Relaxed crystal structures

Zn(C2H7ON4)(PO4) (P21/c), relaxed in r2SCAN+rVV10:
{"group": "P2_1/c", "cell": {"a": 13.213, "b": 5.053, "c": 10.508, "beta": 97.06}, "sites": [["Zn", "4e", -0.0008, 0.1853, 0.1429], ["C", "4e", 0.3018, 0.194, 0.868], ["C", "4e", 0.3983, 0.69, 0.4629], ["P", "4e", 0.1268, 0.7008, 0.1189], ["O", "4e", 0.0411, 0.68, 0.6946], ["O", "4e", 0.1079, 0.0968, 0.5993], ["O", "4e", 0.1154, 0.6564, 0.4876], ["O", "4e", 0.2308, 0.7379, 0.6901], ["O", "4e", 0.4649, 0.688, 0.3893], ["N", "4e", 0.2173, 0.1673, 0.369], ["N", "4e", 0.3182, 0.5084, 0.4528], ["N", "4e", 0.3689, 0.2555, 0.7891], ["N", "4e", 0.395, 0.6396, 0.0593], ["H", "4e", 0.1725, 0.1929, 0.4402], ["H", "4e", 0.2088, 0.0042, 0.3105], ["H", "4e", 0.2557, 0.5565, 0.4966], ["H", "4e", 0.337, 0.651, 0.1158], ["H", "4e", 0.3567, 0.0817, 0.2336], ["H", "4e", 0.4332, 0.1465, 0.7914], ["H", "4e", 0.4462, 0.0116, 0.5719]]}

Zn2AlO2N (Cmc21), relaxed in r2SCAN+rVV10:
{"group": "Cmc2_1", "cell": {"a": 9.437, "b": 5.517, "c": 5.157}, "sites": [["Zn", "8b", 0.1596, 0.1749, 0], ["Al", "4a", 0, 0.3405, 0.4968], ["O", "8b", 0.1552, 0.1758, 0.6051], ["N", "4a", 0, 0.3545, 0.1408]]}

Zn2GaPN4 (Pmn21), relaxed in r2SCAN+rVV10:
{"group": "Pmn2_1", "cell": {"a": 6.059, "b": 5.469, "c": 5.089}, "sites": [["Zn", "4b", 0.2478, 0.1675, 0], ["Ga", "2a", 0, 0.3518, 0.4989], ["P", "2a", 0, 0.668, -0.0002], ["N", "2a", 0, 0.388, 0.8785], ["N", "2a", 0, 0.6624, 0.3229], ["N", "4b", 0.2251, 0.8146, 0.8963]]}

Zn2InPN4 (Pc), relaxed in r2SCAN+rVV10:
{"group": "Pc", "cell": {"a": 5.223, "b": 5.533, "c": 8.228, "beta": 129.41}, "sites": [["Zn", "2a", 0, 0.1496, 0], ["Zn", "2a", 0.2489, 0.3173, 0.7512], ["In", "2a", 0.7443, 0.3289, 0.2457], ["P", "2a", 0.4975, 0.1733, 0.4989], ["N", "2a", 0.1913, 0.1724, 0.5078], ["N", "2a", 0.3724, 0.3234, 0.283], ["N", "2a", 0.6035, 0.1047, -0.01], ["N", "2a", 0.8275, 0.3046, 0.7155]]}

ZnGa3ON3 (P3m1), relaxed in r2SCAN+rVV10:
{"group": "P3m1", "cell": {"a": 3.182, "c": 10.396}, "sites": [["O", "1b", "1/3", "2/3", 0], ["Zn", "1a", 0, 0, 0.0784], ["N", "1a", 0, 0, 0.266], ["Ga", "1b", "1/3", "2/3", 0.3234], ["N", "1b", "1/3", "2/3", 0.5138], ["Ga", "1a", 0, 0, 0.5715], ["N", "1a", 0, 0, 0.7619], ["Ga", "1b", "1/3", "2/3", 0.8181]]}
